Relaxed crystal structures

NaBiO3 (R-3), relaxed in PBE:
{"group": "R-3", "cell": {"a": 5.667, "c": 16.3}, "sites": [["Na", "6c", 0, 0, 0.1374], ["Bi", "6c", 0, 0, 0.3425], ["O", "18f", 0.0162, 0.3881, 0.9258]]}

KBiO3 (R-3), relaxed in PBE:
{"group": "R-3", "cell": {"a": 5.781, "c": 18.572}, "sites": [["K", "6c", 0, 0, 0.1381], ["Bi", "6c", 0, 0, 0.3378], ["O", "18f", 0.0086, 0.4038, 0.9335]]}

Li3BiO4 (P2/c), relaxed in PBE:
{"group": "P2/c", "cell": {"a": 5.254, "b": 6.363, "c": 5.341, "beta": 107.68}, "sites": [["Bi", "2e", 0, 0.1493, 0.25], ["Li", "2e", 0, 0.6118, 0.25], ["Li", "2f", 0.5, 0.848, 0.25], ["Li", "2f", 0.5, 0.4334, 0.25], ["O", "4g", 0.2349, 0.1057, -0.0135], ["O", "4g", 0.251, 0.3719, 0.4821]]}

RbBiO3 (R-3), relaxed in PBE:
{"group": "R-3", "cell": {"a": 5.825, "c": 19.664}, "sites": [["Rb", "6c", 0, 0, 0.1367], ["Bi", "6c", 0, 0, 0.3364], ["O", "18f", 0.0061, 0.4105, 0.9366]]}

BiVO4 (I41/a), relaxed in PBE:
{"group": "I4_1/a", "origin": 2, "cell": {"a": 5.166, "c": 11.782}, "sites": [["V", "4a", 0, 0.25, 0.125], ["Bi", "4b", 0, 0.25, 0.625], ["O", "16f", 0.1383, 0.0009, 0.2031]]}
